Computed properties of KNa2Au3AsP (P1)

This crystal was modelled from KNa2Au3As2 (R-3m; itself a constructed crystal) by replacing 50% of the As by P in an ordered pattern, then rearranging the P and As atoms into a pattern of space group P1.

Method
The geometry is from PBEsol (VASP, 450 eV cutoff). Single-point runs followed with G0W0@r2SCAN (VASP).

Computing times, on virtual CPUs of a shared Intel Xeon server
Method | k-points | One run
PBEsol (VASP) | 3×3×3 | not given
r2SCAN (GPAW) | 3×3×3 | 9.7 min on 8 CPUs
TASK (VASP) | 3×3×3 | not given
HSE06 (VASP) | 2×2×2 | not given
r2SCAN0 (VASP) | 2×2×2 | not given
G0W0@r2SCAN (VASP) | 2×2×2 | not given
One run is the wall time to compute the 24-atom cell from scratch, at fixed geometry with those k-points, plus any analysis of its bands, orbitals and charges, which differs between methods.

The G0W0@r2SCAN gap is rough, as its basis and k-mesh aren't fully converged. The formation energy's elemental references include orthorhombic P.

Structure
The crystal is triclinic (P1). Its primitive cell in extended XYZ format, in Å:
24
Lattice="-0.0017 3.3297 -6.388 0.0005 6.6664 6.3917 8.6479 4.997 0.0036" pbc="T T T"
Na 5.763 6.661 -4.772
Na 8.638 8.324 1.542
Na 2.885 8.331 1.509
Na 2.889 8.339 4.763
Na 5.761 6.66 -1.594
Na 0.003 6.665 -1.521
K 0.012 9.994 0.001
K 2.861 5.001 0.016
K 5.773 9.994 0.005
P 8.647 8.309 -1.419
P 2.86 8.33 -1.425
P 0.021 6.68 1.437
As 5.785 10.007 5.072
As 2.864 5.005 -5.059
As 5.764 6.648 1.338
Au 0.006 8.334 3.197
Au 2.87 6.655 -3.138
Au 5.772 8.332 3.199
Au 1.441 4.165 -3.141
Au 4.323 9.162 -3.134
Au 7.209 10.83 3.147
Au 7.198 9.158 -3.13
Au 1.444 5.834 3.195
Au 4.326 10.832 3.196

Properties
Method | Band gap (eV) | Formation energy (eV/atom) | Volume per atom (Å³)
PBEsol | 0.11 | −0.414 | 23.01
G0W0@r2SCAN | 0.24 | n/a | n/a

r2SCAN0 typically makes a semiconductor's gap 0.7 eV too wide. The hybrid r2SCAN0 in the program VASP disagrees on the band gap, giving 1.28 eV. TASK in the program VASP disagrees on the band gap, giving 0.93 eV.

Stability
At 0 K, the machine-learned potential PET-OMat-S finds no imaginary vibration in a supercell of 48 atoms.